Relaxed structures: Zn0.0625Cd0.9375Se/Cd0.375Mg0.625Se0.875Te0.125 on Zn0.125Cd0.875Se(001)

Each layer is strained to the substrate's lattice, and an alloy is one quasirandom cell.

Bulk Cd0.375Mg0.625Se0.875Te0.125, strained in its (001) plane (6 Cd, 10 Mg, 14 Se and 2 Te atoms), relaxed in r2SCAN+rVV10:
32
Lattice="8.5659 0 0 0 8.5659 0 0 0 12.1193" pbc="T T T"
Mg 4.285 4.288 0.809
Cd 8.552 4.314 0.834
Cd 4.293 8.542 0.813
Cd 8.559 8.547 0.829
Se 2.196 4.289 2.322
Se 6.357 4.289 2.318
Se 2.148 8.563 2.387
Se 6.421 8.562 2.385
Mg 2.162 2.166 3.803
Mg 6.402 2.165 3.753
Mg 2.163 6.403 3.805
Mg 6.401 6.403 3.756
Se 8.535 2.194 5.19
Se 4.312 6.425 5.246
Se 8.537 6.368 5.177
Se 4.313 2.149 5.253
Mg 4.4 0.002 6.686
Mg 4.396 4.288 6.695
Mg 8.451 4.286 6.689
Cd 8.483 8.56 6.699
Te 2.138 4.338 8.26
Se 6.424 4.332 8.268
Te 2.187 8.516 8.313
Se 6.375 8.514 8.316
Cd 6.412 2.153 9.803
Mg 6.405 6.405 9.819
Cd 2.149 2.163 9.982
Mg 2.163 6.402 10.052
Se 8.514 6.429 11.345
Se 8.514 2.148 11.434
Se 4.341 6.365 11.399
Se 4.332 2.184 11.47

A superlattice of the two layers (31 Cd, 15 Mg, 46 Se, 2 Te and 2 Zn atoms), relaxed in r2SCAN:
96
Lattice="8.5659 0 0 0 8.5659 0 0 0 36.5613" pbc="T T T"
Cd 0.005 4.28 0.648
Zn 0.01 0.009 0.655
Cd 4.278 0.007 0.674
Cd 4.275 4.279 0.659
Se 2.027 0.004 2.107
Se 6.541 0.005 2.092
Se 2.139 4.282 2.21
Se 6.424 4.282 2.196
Cd 2.123 2.113 3.724
Cd 6.441 2.113 3.713
Cd 2.123 6.455 3.718
Cd 6.442 6.456 3.707
Se 4.285 2.135 5.268
Se 8.562 2.143 5.299
Se 4.285 6.431 5.263
Se 8.562 6.424 5.294
Cd 4.283 4.284 6.849
Cd 4.283 8.564 6.837
Cd 8.565 8.565 6.846
Cd 8.565 4.285 6.858
Se 2.133 4.282 8.43
Se 6.431 4.282 8.43
Se 2.141 8.564 8.396
Se 6.424 8.564 8.396
Cd 2.109 2.121 9.979
Cd 6.455 2.121 9.977
Cd 2.11 6.442 9.98
Cd 6.454 6.442 9.978
Se 4.283 2.14 11.49
Se 4.283 6.423 11.49
Se 8.563 2.023 11.598
Se 8.563 6.54 11.598
Cd 4.287 4.282 13.035
Cd 8.56 4.282 13.019
Cd 4.286 8.565 13.04
Zn 8.559 8.564 13.042
Se 2.029 8.563 14.467
Se 6.533 8.563 14.483
Se 2.137 4.283 14.569
Se 6.426 4.283 14.585
Cd 2.125 2.11 16.075
Cd 6.438 2.11 16.097
Cd 2.125 6.454 16.079
Cd 6.438 6.453 16.102
Se 4.272 2.165 17.642
Se 4.272 6.397 17.648
Se 0.009 2.132 17.662
Se 0.009 6.433 17.669
Mg 4.267 4.278 19.121
Cd 0.024 0.003 19.229
Cd 4.262 0.001 19.178
Cd 0.021 4.28 19.214
Se 6.346 4.276 20.647
Se 6.411 0.004 20.736
Se 2.226 4.276 20.71
Se 2.157 0.005 20.804
Mg 6.409 2.164 22.114
Mg 6.407 6.4 22.094
Mg 2.163 2.167 22.203
Mg 2.163 6.397 22.182
Se 8.53 6.361 23.54
Se 4.328 2.15 23.632
Se 8.529 2.193 23.571
Se 4.326 6.42 23.603
Mg 4.414 8.559 25.042
Mg 4.401 4.295 25.064
Mg 8.442 4.288 25.064
Cd 8.494 8.548 25.083
Se 6.42 4.344 26.641
Te 2.139 4.35 26.628
Te 2.208 8.513 26.696
Se 6.371 8.509 26.694
Cd 6.394 2.159 28.175
Mg 6.396 6.407 28.204
Cd 2.163 2.177 28.357
Mg 2.158 6.4 28.445
Se 8.501 6.413 29.713
Se 8.509 2.154 29.792
Se 4.34 6.345 29.796
Se 4.336 2.219 29.876
Cd 8.531 4.306 31.335
Cd 4.307 8.547 31.3
Cd 8.533 8.545 31.295
Mg 4.31 4.305 31.384
Se 2.165 4.295 32.843
Se 2.131 8.556 32.828
Se 6.393 4.295 32.909
Se 6.426 8.556 32.891
Mg 2.115 2.129 34.261
Mg 6.445 2.128 34.308
Mg 2.114 6.44 34.285
Mg 6.446 6.44 34.332
Se 4.268 2.139 35.661
Se 4.268 6.43 35.678
Se 0.01 2.034 35.763
Se 0.01 6.538 35.782
